Relaxed surfaces of Ti9Si5Te2 (P21/c)

Miller indices refer to the conventional cell with roughly a = 24.0 Å, b = 6.7 Å, c = 6.7 Å, beta = 100.5°. A slab's termination, or an adsorbate's site, needn't be the most stable one. Unless it was free, the lattice is the bulk crystal's, which may come from another functional.

A (100) slab (20 Si, 8 Te and 36 Ti atoms), relaxed in r2SCAN with the first 40 atoms held:
64
Lattice="6.6563 0 0 0 6.719 0 0 0 37.056" pbc="T T F"
Ti 4.39 1.198 11.781
Ti 1.062 2.162 11.781
Ti 3.322 4.535 12.132
Ti 6.651 5.543 12.132
Si 2.185 0.201 12.853
Si 5.513 3.158 12.853
Si 1.143 3.561 13.838
Si 4.471 6.518 13.838
Ti 0.006 1.176 14.559
Ti 3.334 2.184 14.559
Ti 5.594 4.557 14.91
Ti 2.266 5.521 14.91
Si 1.981 0.903 16.408
Si 5.309 2.457 16.408
Ti 1.112 3.37 16.464
Si 3.609 4.151 16.495
Si 0.281 5.927 16.495
Ti 4.441 6.709 16.464
Ti 0.027 1.143 18.135
Ti 3.355 2.217 18.135
Ti 5.574 4.431 18.121
Ti 2.245 5.647 18.121
Te 1.149 3.384 19.341
Te 4.477 6.694 19.341
Te 1.142 0.013 20.586
Te 4.47 3.346 20.586
Ti 5.578 1.097 21.794
Ti 2.25 2.262 21.794
Ti 0.027 4.463 21.788
Ti 3.355 5.616 21.788
Ti 1.138 0 23.48
Si 3.617 0.859 23.452
Si 0.289 2.501 23.452
Ti 4.466 3.359 23.48
Si 1.985 4.219 23.453
Si 5.313 5.859 23.453
Ti 5.617 1.145 25.146
Ti 2.289 2.214 25.146
Ti 6.643 4.505 25.145
Ti 3.315 5.574 25.145
Te 2.17 0.024 7.263
Te 5.498 3.336 7.263
Ti 4.358 1.132 8.638
Ti 1.03 2.228 8.638
Ti 3.35 4.581 8.61
Ti 0.022 5.497 8.61
Ti 2.219 0.01 10.225
Si 6.369 0.781 10.196
Si 3.041 2.579 10.196
Ti 5.548 3.35 10.225
Si 1.36 4.256 10.289
Si 4.688 5.823 10.289
Ti 1.137 0 26.81
Si 3.624 0.849 26.845
Si 0.296 2.51 26.845
Ti 4.465 3.359 26.81
Si 1.978 4.209 26.844
Si 5.306 5.869 26.844
Ti 5.623 1.166 28.451
Ti 2.294 2.194 28.451
Ti 6.636 4.526 28.451
Ti 3.308 5.552 28.451
Te 1.137 0 29.785
Te 4.466 3.359 29.785

A (021) slab (80 Si, 32 Te and 144 Ti atoms), relaxed in r2SCAN with the first 104 atoms held:
256
Lattice="14.9121 0 0 3.9113 23.6828 0 0 0 27.4573" pbc="T T F"
Si 6.526 0.433 11.473
Ti 8.944 1.51 11.459
Ti 6.468 3.065 11.509
Ti 4.953 8.416 11.479
Ti 16.85 20.491 11.484
Ti 3.946 4.731 11.629
Ti 8.905 4.719 11.605
Ti 4.897 11.759 11.732
Te 6.441 5.93 11.778
Si 14.242 20.523 11.781
Ti 0.525 1.122 11.89
Te 13.899 7.171 11.868
Ti 1.457 8.378 11.936
Si 10.571 20.513 11.893
Si 16.963 23.095 11.859
Ti 11.42 8.369 11.969
Ti 4.952 15.103 12.031
Ti 13.896 10.057 12.096
Ti 15.403 4.686 12.168
Ti 11.437 11.719 12.193
Ti 16.356 11.714 12.276
Ti 12.39 18.746 12.301
Ti 7.929 8.33 12.437
Ti 13.897 13.376 12.373
Ti 11.424 15.055 12.533
Ti 16.374 15.064 12.5
Si 10.83 0.338 12.61
Si 2.31 2.92 12.576
Te 13.895 16.262 12.6
Ti 12.357 22.311 12.579
Si 13.551 2.91 12.688
Ti 7.984 11.674 12.736
Te 6.44 17.503 12.691
Ti 8.935 18.701 12.84
Ti 3.976 18.713 12.863
Ti 10.943 2.942 12.984
Ti 7.928 15.017 12.99
Ti 6.413 20.368 12.96
Ti 3.937 21.923 13.01
Si 6.355 23 12.996
Te 10.904 5.808 13.228
Si 6.071 9.933 13.239
Si 9.781 9.936 13.203
Ti 8.931 22.261 13.176
Si 4.591 2.944 13.327
Te 3.459 7.048 13.339
Ti 15.369 18.679 13.276
Si 8.362 2.937 13.413
Si 6.07 13.308 13.52
Si 9.781 13.311 13.487
Ti 3.469 9.932 13.59
Ti 15.444 21.87 13.646
Ti 6.407 1.313 13.811
Si 15.781 9.875 13.937
Ti 3.47 13.251 13.867
Si 12.07 9.872 13.971
Si 13.488 20.246 14.045
Te 3.479 16.135 14.119
Si 17.26 20.239 14.13
Ti 6.482 4.504 14.182
Si 15.779 13.249 14.219
Te 10.947 17.374 14.229
Ti 12.92 0.922 14.281
Si 12.07 13.246 14.254
Ti 3.002 1.26 14.448
Si 0.584 0.183 14.462
Ti 0.525 2.815 14.497
Ti 13.923 8.166 14.467
Ti 10.908 20.241 14.473
Ti 2.963 4.469 14.594
Ti 12.916 4.481 14.618
Ti 13.867 11.509 14.721
Te 15.411 5.68 14.766
Si 8.3 20.273 14.77
Si 11.021 22.845 14.848
Ti 9.494 0.872 14.878
Te 7.956 6.921 14.857
Ti 10.426 8.128 14.925
Si 4.629 20.263 14.882
Ti 5.477 8.119 14.958
Ti 13.922 14.853 15.02
Ti 7.954 9.807 15.084
Ti 9.46 4.436 15.157
Ti 5.495 11.469 15.182
Ti 10.414 11.464 15.264
Ti 6.448 18.496 15.289
Ti 1.986 8.08 15.426
Ti 7.955 13.126 15.362
Ti 5.482 14.805 15.521
Ti 10.431 14.814 15.488
Si 4.888 0.088 15.598
Si 11.28 2.67 15.564
Te 7.952 16.012 15.589
Ti 6.414 22.061 15.568
Si 7.608 2.66 15.676
Ti 2.042 11.424 15.725
Te 15.41 17.253 15.68
Ti 17.905 18.451 15.828
Ti 12.945 18.463 15.852
Ti 15.383 20.118 15.949
Ti 5.001 2.692 15.973
Ti 16.898 14.767 15.979
Ti 12.907 21.673 15.999
Si 15.324 22.75 15.984
Si 1.384 3.49 7.386
Si 5.313 3.284 7.526
Ti 3.248 1.91 7.916
Si 8.982 10.349 7.999
Te 8.189 17.935 8.017
Si 12.744 10.387 8.067
Ti 3.422 4.845 8.235
Te 12.448 6.191 8.198
Si 12.744 13.743 8.334
Si 8.97 13.78 8.316
Te 5.057 7.471 8.363
Ti 14.757 1.699 8.529
Ti 10.89 8.768 8.523
Si 12.498 0.306 8.565
Ti 12.402 3.248 8.602
Ti 7.867 20.606 8.641
Ti 10.118 1.282 8.821
Ti 14.774 4.856 8.768
Ti 10.798 12.016 8.785
Si 5.297 20.773 8.834
Ti 9.988 5.055 8.894
Si 16.414 21.05 8.905
Si 8.063 23.445 8.895
Ti 7.4 8.769 9.032
Ti 10.874 15.273 9.038
Ti 6.369 1.427 9.122
Te 4.924 16.465 9.145
Ti 6.365 4.85 9.217
Ti 2.595 8.587 9.161
Ti 4.903 10.315 9.209
Ti 2.651 11.956 9.349
Ti 7.475 11.96 9.35
Te 12.542 17.868 9.271
Ti 3.289 19.275 9.281
Si 8.305 3.193 9.516
Ti 13.806 8.595 9.493
Ti 4.895 13.618 9.491
Ti 7.474 15.344 9.514
Si 1.784 0.555 9.607
Ti 17.434 15.287 9.722
Si 4.531 3.132 9.769
Ti 13.885 11.92 9.823
Ti 14.927 19.251 9.795
Ti 18.383 22.52 9.772
Si 12.25 23.193 9.818
Ti 13.836 15.249 10.03
Ti 9.931 18.911 9.992
Ti 12.363 20.62 10.033
Ti 1.939 3.186 10.053
Te 1.861 6.11 10.11
Si 15.758 10.162 10.143
Ti 9.841 22.132 10.061
Te 9.322 7.304 10.24
Ti 6.474 18.853 10.204
Si 11.997 10.192 10.288
Ti 14.825 22.569 10.342
Si 14.256 3.146 10.447
Si 10.564 3.22 10.412
Si 15.747 13.574 10.456
Ti 9.413 10.198 10.646
Si 11.997 13.559 10.559
Ti 6.521 22.12 10.679
Ti 12.312 1.544 10.833
Ti 9.422 13.488 10.923
Ti 12.417 4.849 11.04
Si 3.108 10.121 11.042
Si 6.788 10.15 10.96
Te 16.759 17.641 11.026
Te 9.46 16.395 11.125
Si 8.274 20.448 11.147
Si 4.574 20.457 11.081
Si 6.804 13.535 11.2
Ti 3.916 1.154 11.333
Si 3.107 13.487 11.324
Ti 17.938 22.027 16.132
Te 4.959 5.531 16.242
Si 3.832 9.689 16.174
Si 13.592 2.728 16.309
Te 12.398 6.8 16.339
Si 15.043 9.656 16.262
Si 2.386 2.732 16.387
Ti 9.448 18.334 16.391
Ti 12.402 9.7 16.546
Si 15.061 13.025 16.503
Si 3.831 13.065 16.462
Ti 9.523 21.623 16.63
Ti 0.441 1.069 16.783
Ti 12.411 12.974 16.821
Si 6.124 9.602 16.924
Si 9.775 9.598 16.922
Ti 7.019 0.605 17.119
Si 7.59 19.96 17.056
Si 11.294 19.961 17.051
Si 6.119 13.019 17.216
Si 9.78 13.007 17.199
Te 12.528 15.862 17.218
Te 4.974 17.116 17.21
Ti 15.392 4.336 17.253
Ti 12.021 1.052 17.396
Ti 9.479 2.568 17.419
Ti 5.003 20.005 17.397
Ti 11.961 4.266 17.461
Ti 7.875 7.843 17.541
Si 13.517 23.676 17.641
Ti 3.513 0.673 17.705
Ti 6.881 4.118 17.675
Ti 7.871 11.252 17.685
Si 17.331 20.037 17.695
Ti 4.511 7.838 17.768
Si 5.17 22.633 17.846
Ti 14.372 7.854 17.949
Si 13.578 20.001 17.922
Ti 2.045 9.601 18.01
Te 9.436 5.283 18.143
Ti 14.383 11.219 18.126
Ti 7.906 14.629 18.087
Ti 3.69 3.976 18.186
Te 2.012 6.755 18.235
Ti 4.501 11.216 18.181
Ti 15.493 18.314 18.249
Ti 16.954 12.839 18.288
Ti 15.508 21.759 18.341
Ti 10.969 7.932 18.438
Ti 14.448 14.4 18.433
Ti 4.485 14.625 18.353
Si 5.484 2.205 18.518
Si 1.684 2.437 18.633
Ti 11.954 18.146 18.57
Ti 11.758 21.887 18.642
Si 17.718 23.423 18.566
Ti 11.028 11.162 18.655
Ti 14.025 2.569 18.821
Ti 7.015 18.13 18.761
Ti 9.461 19.915 18.851
Ti 7.096 21.48 18.92
Si 9.375 22.82 18.917
Ti 10.96 14.384 18.954
Te 16.82 15.686 19.007
Si 12.866 9.413 19.152
Si 9.052 9.457 19.203
Te 9.536 17.043 19.24
Ti 3.542 18.306 19.236
Te 13.691 5.241 19.442
Ti 6.448 9.346 19.393
Si 9.057 12.753 19.468
Si 12.855 12.816 19.464
Ti 3.709 21.261 19.534
Te 6.203 6.558 19.571
Ti 6.459 12.833 19.685
Si 16.556 19.879 19.935
Si 5.583 19.683 20.036
Te 6.256 15.529 20.303

A (21-2) slab (80 Si, 32 Te and 144 Ti atoms), relaxed in r2SCAN:
256
Lattice="14.9961 0 0 -1.0098 23.6883 0 0 0 27.3457" pbc="T T F"
Si 11.151 20.735 7.376
Si -0.184 20.797 7.472
Te -0.27 16.481 7.66
Te 7.215 17.903 7.674
Si 8.05 10.176 7.928
Ti 13.013 19.139 7.875
Si 11.844 10.184 8.021
Ti -0.561 13.784 8.039
Si 11.909 13.426 8.201
Si 8.025 13.5 8.23
Te 11.703 5.899 8.27
Te 4.132 7.414 8.344
Ti 9.552 19.103 8.326
Si 11.881 0.548 8.356
Ti 9.962 8.611 8.42
Ti 12.877 22.381 8.423
Ti 11.401 3.131 8.639
Ti 7.023 20.609 8.552
Ti 9.882 11.776 8.748
Ti 4.788 18.604 8.672
Ti 9.535 22.112 8.787
Si 7.188 23.146 8.766
Si 4.821 2.914 8.923
Si 8.856 2.982 8.855
Ti 9.957 14.911 8.924
Ti 0.881 18.891 8.857
Ti 6.497 8.596 8.986
Te 3.939 16.008 8.978
Ti 4.679 22.496 9.056
Ti 1.676 8.289 9.179
Ti 3.948 10.192 9.166
Ti 1.183 21.99 9.202
Ti 1.524 11.725 9.266
Ti 6.536 11.729 9.334
Ti 3.922 13.258 9.412
Te 11.446 17.453 9.412
Si 3.005 20.332 9.388
Ti 6.846 1.471 9.466
Ti 6.813 4.409 9.528
Ti 12.846 8.322 9.456
Ti 6.491 14.997 9.491
Te 0.882 5.66 9.565
Ti 1.397 15.066 9.558
Si 0.861 0.359 9.737
Si 14.09 20.513 9.718
Ti 13.016 11.642 9.805
Ti 13.594 1.514 9.893
Ti 13.022 15.073 9.925
Te 8.413 6.961 10.018
Ti 11.48 20.4 9.999
Ti 0.982 2.961 10.107
Si -0.152 9.87 10.068
Ti 3.514 1.007 10.183
Ti 3.464 4.626 10.151
Ti 13.38 4.613 10.204
Si 11.053 9.957 10.238
Ti 10.029 1.048 10.315
Si 8.801 20.336 10.345
Si 5.221 20.403 10.381
Ti 10.038 4.621 10.538
Si -0.194 13.314 10.471
Si 11.131 13.307 10.491
Si 11.328 23.069 10.458
Ti 8.456 9.936 10.584
Ti 6.937 18.582 10.613
Si 5.831 9.92 10.935
Ti 8.477 13.23 10.87
Si 2.112 9.923 10.981
Te 8.468 16.142 10.973
Si 11.768 2.836 11.141
Si 8.146 2.911 11.134
Te 1.028 17.347 11.125
Ti 3.592 18.524 11.14
Ti 3.94 8.187 11.219
Si 2.093 13.252 11.228
Si 5.826 13.272 11.196
Ti 13.473 18.551 11.216
Ti 6.947 22.179 11.241
Si 5.702 0.204 11.268
Ti 1.009 20.212 11.403
Ti 5.489 2.829 11.54
Te 5.453 5.728 11.614
Ti 3.444 21.748 11.634
Ti 13.513 22.165 11.623
Ti 3.917 11.533 11.717
Ti 9.977 18.495 11.744
Si 1.182 22.855 11.658
Si 2.882 2.821 11.824
Te 12.95 6.901 11.775
Ti 0.521 8.061 11.771
Si 14.076 2.878 11.905
Ti 10.393 8.119 11.852
Ti 3.932 14.888 11.851
Ti 12.957 9.775 12.02
Ti 10.464 11.478 12.15
Ti 10.03 21.72 12.099
Ti 0.432 11.443 12.232
Ti 0.913 1.226 12.327
Ti 12.965 13.142 12.339
Ti 6.963 8.054 12.352
Ti 0.97 4.483 12.475
Ti 0.482 14.835 12.464
Ti 10.422 14.801 12.457
Te 12.955 16.016 12.526
Si 11.866 20.072 12.491
Te 5.444 17.194 12.603
Si 8.043 20.104 12.589
Ti 6.976 11.439 12.742
Si 9.765 0.066 12.795
Ti 12.399 0.824 12.845
Ti 7.515 1.155 12.822
Ti 5.46 20.045 12.923
Ti 9.943 2.733 12.992
Ti 6.971 14.786 12.972
Ti 7.357 4.368 13.117
Ti 12.429 4.412 13.111
Si 8.786 9.664 13.142
Te 9.894 5.589 13.157
Te 2.45 6.791 13.213
Si 5.054 9.634 13.177
Si -0.841 20.101 13.24
Ti 3.981 0.782 13.278
Si 2.828 19.928 13.251
Si 5.286 22.691 13.317
Ti 2.458 9.638 13.537
Si 5.042 13.138 13.495
Si 8.802 13.071 13.463
Ti 3.991 4.368 13.606
Ti 0.908 18.293 13.74
Ti 2.442 13.023 13.809
Si -0.142 9.523 13.851
Si 11.093 9.591 13.883
Si 13.599 23.659 14.029
Si 5.741 2.561 14.105
Si 2.071 2.733 14.094
Te 2.45 15.871 14.133
Ti 0.918 21.88 14.068
Si -0.155 13.028 14.168
Si 11.11 12.997 14.203
Te 10.001 17.072 14.188
Ti 7.467 18.249 14.235
Ti 12.538 18.294 14.228
Ti 14.436 2.616 14.423
Ti 12.924 7.875 14.374
Ti 9.953 19.929 14.354
Ti 12.381 21.506 14.524
Ti 7.496 21.838 14.501
Ti 12.919 11.222 14.604
Si 10.13 22.596 14.551
Te 14.451 5.467 14.742
Si 11.853 2.557 14.757
Te 6.94 6.646 14.819
Si 8.029 2.59 14.855
Ti 4.417 7.827 14.882
Ti 9.473 7.86 14.889
Ti 3.929 18.178 14.87
Ti 6.93 9.52 15.007
Ti 12.932 14.607 14.993
Ti 3.986 21.436 15.019
Ti 4.467 11.219 15.114
Ti 9.865 0.941 15.246
Ti 9.431 11.183 15.196
Ti 6.938 12.887 15.326
Si 5.82 19.784 15.441
Ti 0.967 7.774 15.495
Ti 9.502 14.543 15.494
Si 2.017 19.841 15.522
Ti 9.918 4.167 15.602
Ti 0.982 11.129 15.629
Ti 4.378 14.6 15.574
Te 6.945 15.76 15.57
Ti 6.382 0.496 15.722
Ti 1.455 0.913 15.711
Te -0.554 16.933 15.732
Si 2.708 23.495 15.688
Ti -0.59 19.833 15.805
Ti 3.89 2.449 15.942
Ti 12.948 0.483 16.105
Ti 6.423 4.111 16.13
Si 2.807 9.41 16.117
Si 14.07 9.39 16.15
Ti 0.96 14.474 16.127
Si -0.803 22.458 16.078
Ti 1.307 4.137 16.205
Te 3.871 5.315 16.22
Si 8.127 19.825 16.205
Si 11.749 19.75 16.212
Te 11.428 6.52 16.373
Si 2.788 12.738 16.365
Si 14.064 12.741 16.41
Ti 11.418 9.432 16.476
Ti 12.958 4.08 16.733
Ti 11.439 12.725 16.762
Ti 9.857 18.041 16.808
Si 5.094 9.348 16.875
Si 8.765 9.355 16.855
Si 7.558 23.281 16.888
Si 11.095 2.325 17.001
Si 14.674 2.258 16.965
Ti 9.866 21.614 17.031
Si 8.842 12.705 17.108
Ti 6.516 18.049 17.142
Ti 1.435 18.036 17.195
Ti 3.917 19.7 17.239
Ti 1.385 21.655 17.163
Ti 8.416 2.261 17.347
Si 5.052 12.791 17.278
Te 11.483 15.701 17.327
Ti 6.874 7.588 17.42
Ti 6.88 11.019 17.54
Ti 6.302 21.148 17.453
Si 5.805 2.149 17.628
Si 4.039 22.302 17.609
Ti 3.502 7.596 17.788
Te 4.017 17.001 17.781
Ti 13.082 18.252 17.817
Te 8.449 5.209 17.934
Ti 13.404 7.665 17.855
Ti 0.977 9.403 17.933
Ti 7.049 14.339 17.89
Ti 13.05 21.191 17.88
Si 1.894 2.329 17.958
Ti 13.359 10.933 18.011
Ti 3.716 0.671 18.143
Ti 3.376 10.936 18.079
Ti 0.951 12.469 18.18
Ti 3.223 14.372 18.166
Ti 0.22 0.165 18.289
Te 0.96 6.654 18.368
Ti 9.938 7.75 18.421
Ti 13.399 14.066 18.36
Si 0.078 19.748 18.422
Ti 4.018 3.77 18.489
Si 11.039 19.679 18.49
Ti 10.36 0.55 18.559
Ti 10.013 10.886 18.598
Si 11.698 23.204 18.579
Ti 0.111 4.058 18.674
Ti 8.495 19.531 18.707
Ti 12.872 2.053 18.793
Ti 7.018 0.281 18.922
Ti 9.933 14.051 18.926
Ti 10.343 3.559 19.019
Te 0.767 15.248 19.002
Si 8.015 22.113 18.99
Si 7.987 9.236 19.144
Si 11.87 9.161 19.116
Te 8.192 16.763 19.076
Ti 5.46 8.878 19.307
Si 8.051 12.478 19.324
Si 11.845 12.486 19.418
Ti 6.883 3.522 19.47
Te 12.68 4.758 19.672
Te 5.169 6.18 19.686
Si 5.083 1.865 19.874
Si 8.745 1.926 19.97

A (011) slab (60 Si, 24 Te and 108 Ti atoms), relaxed in r2SCAN with the first 96 atoms held:
192
Lattice="9.4579 0 0 3.0835 23.8047 0 0 0 30.1258" pbc="T T F"
Ti 3.898 4.851 11.829
Si 2.749 10.223 11.762
Si 9.792 10.224 11.757
Si 3.844 20.635 11.924
Si 8.698 3.169 12.038
Ti 4.647 11.901 11.993
Ti 7.894 11.903 11.97
Ti 8.643 18.954 12.133
Si 2.749 13.58 12.206
Si 9.792 13.582 12.201
Ti 4.706 15.23 12.433
Ti 7.833 15.228 12.401
Ti 8.652 22.494 12.639
Te 6.261 17.661 12.715
Te 11.025 17.656 12.749
Ti 7.012 1.451 12.946
Ti 0.831 1.094 12.964
Si 6.285 10.066 12.957
Si 2.694 2.935 13.147
Si 5.094 3.024 13.143
Ti 1.538 8.375 13.092
Ti 6.246 20.508 13.127
Ti 10.989 20.506 13.141
Si 6.132 23.132 13.316
Ti 0.793 4.64 13.424
Ti 7.116 4.624 13.439
Si 6.284 13.424 13.399
Ti 1.545 11.691 13.591
Si 11.146 23.095 13.596
Te 3.916 7.073 13.723
Te 8.664 7.07 13.742
Ti 3.947 18.76 13.716
Ti 11.002 15.027 13.972
Ti 3.872 21.956 14.033
Ti 3.928 9.942 14.108
Ti 8.657 9.942 14.108
Si 8.609 20.417 14.244
Si 8.705 2.769 14.407
Ti 3.929 13.245 14.543
Ti 8.658 13.245 14.543
Ti 3.985 1.23 14.617
Ti 6.313 8.16 14.679
Ti 3.91 4.427 14.935
Te 3.941 16.113 14.928
Te 8.651 16.116 14.909
Si 6.168 0.092 15.054
Ti 6.312 11.496 15.06
Ti 7.064 18.546 15.227
Ti 10.198 18.562 15.211
Si 1.725 0.055 15.335
Si 1.573 9.763 15.251
Ti 1.611 2.678 15.524
Ti 6.325 2.68 15.509
Si 2.763 20.163 15.507
Si 5.163 20.251 15.504
Ti 6.319 14.811 15.559
Si 11.03 13.12 15.694
Ti 10.302 21.736 15.705
Ti 7.026 22.092 15.686
Te 1.595 5.526 15.936
Te 6.289 5.53 15.901
Ti 8.663 0.693 16.012
Ti 3.151 7.957 16.218
Ti 9.482 7.959 16.249
Si 5.108 9.606 16.445
Si 7.522 9.605 16.45
Ti 8.671 4.232 16.517
Si 8.617 20.017 16.613
Si 4.013 2.551 16.726
Ti 3.21 11.285 16.658
Ti 9.42 11.283 16.681
Ti 3.959 18.336 16.821
Si 5.108 12.963 16.889
Si 7.522 12.962 16.894
Ti 3.148 14.609 17.09
Ti 9.479 14.611 17.121
Ti 3.967 21.876 17.327
Te 6.341 17.038 17.437
Te 11.035 17.042 17.403
Ti 2.328 0.832 17.634
Si 1.6 9.448 17.645
Ti 5.604 0.476 17.652
Si 7.467 2.317 17.835
Si 0.409 2.405 17.831
Ti 6.311 7.757 17.78
Ti 6.305 19.888 17.829
Ti 11.019 19.89 17.815
Si 10.905 22.514 18.004
Ti 2.432 4.006 18.128
Ti 5.566 4.022 18.112
Si 11.057 12.805 18.088
Ti 6.318 11.072 18.279
Si 6.462 22.477 18.284
Te 3.979 6.452 18.43
Te 8.689 6.455 18.411
Ti 8.72 18.141 18.404
Te 10.673 18.861 7.204
Si 3.93 3.629 7.461
Te 6.398 18.412 7.726
Ti 3.754 18.932 8.151
Ti 2.137 2.134 8.424
Si 7.37 3.667 8.501
Si 9.75 3.778 8.461
Te 3.813 7.827 8.536
Ti 10.951 21.179 8.548
Ti 3.689 23.277 8.506
Ti 5.505 1.79 8.566
Ti 6.239 9.161 8.61
Ti 6.193 21.091 8.574
Si 10.593 23.691 8.569
Te 8.69 7.927 8.659
Ti 2.402 5.188 8.801
Ti 5.384 5.163 8.791
Si 6.358 23.722 8.762
Ti 6.238 12.126 8.987
Ti 8.604 19.419 9.105
Ti 8.475 22.521 9.428
Ti 3.934 10.62 9.497
Ti 8.58 10.683 9.503
Si 3.828 21.015 9.527
Te 3.599 16.634 9.63
Te 8.957 16.604 9.734
Ti 8.626 1.843 9.809
Si 3.906 3.361 9.815
Ti 3.893 13.835 9.961
Ti 8.635 13.813 9.951
Ti 1.524 8.737 10.055
Ti 8.601 5.156 10.236
Ti 6.317 16.301 10.186
Ti 11.009 12.138 10.424
Si 1.357 0.782 10.496
Ti 5.405 19.164 10.474
Ti 11.723 19.157 10.48
Si 6.255 10.389 10.647
Si 6.391 0.628 10.719
Si 7.389 20.765 10.843
Si 9.839 20.87 10.824
Ti 1.54 3.347 10.874
Ti 6.28 3.307 10.891
Si 6.263 13.816 10.923
Ti 11.018 15.423 11.018
Ti 5.487 22.374 11.018
Ti 11.708 22.709 11.037
Te 1.535 6.201 11.199
Te 6.274 6.199 11.18
Ti 3.888 1.289 11.373
Ti 4.663 8.541 11.411
Ti 7.885 8.581 11.418
Ti 3.963 9.326 18.782
Ti 8.701 9.325 18.774
Ti 6.331 14.4 18.773
Si 3.928 19.825 18.873
Ti 8.662 21.39 18.878
Si 4.007 2.229 19.157
Ti 3.965 12.631 19.229
Ti 8.692 12.615 19.222
Ti 8.803 0.674 19.26
Ti 1.638 7.442 19.421
Ti 8.646 3.826 19.53
Ti 1.62 10.83 19.78
Si 6.351 9.153 19.903
Te 8.772 15.557 19.854
Ti 2.395 18.05 19.867
Ti 5.472 18.052 19.87
Si 4.573 23.313 19.934
Te 3.926 15.594 19.958
Ti 6.367 2.144 20.136
Ti 1.614 2.156 20.075
Ti 11.803 21.422 20.15
Si 9.76 23.376 20.14
Ti 11.082 14.076 20.214
Si 7.553 19.465 20.232
Si 9.92 19.587 20.199
Ti 7.232 23.798 20.222
Si 6.331 12.399 20.349
Ti 5.673 21.067 20.292
Ti 3.917 4.45 20.352
Ti 4.829 7.403 20.896
Ti 7.92 7.386 20.883
Te 1.342 4.776 21.087
Si 2.803 8.886 21.146
Si 9.898 8.91 21.132
Te 6.495 4.809 21.235
Si 3.892 19.547 21.224
Ti 4.682 10.596 21.307
Ti 8.009 10.607 21.292
Si 2.779 12.281 21.623
Si 9.901 12.291 21.618
Ti 7.93 13.739 21.696
Ti 4.754 13.706 21.756
Si 6.377 8.846 22.248
Si 6.36 12.067 22.7
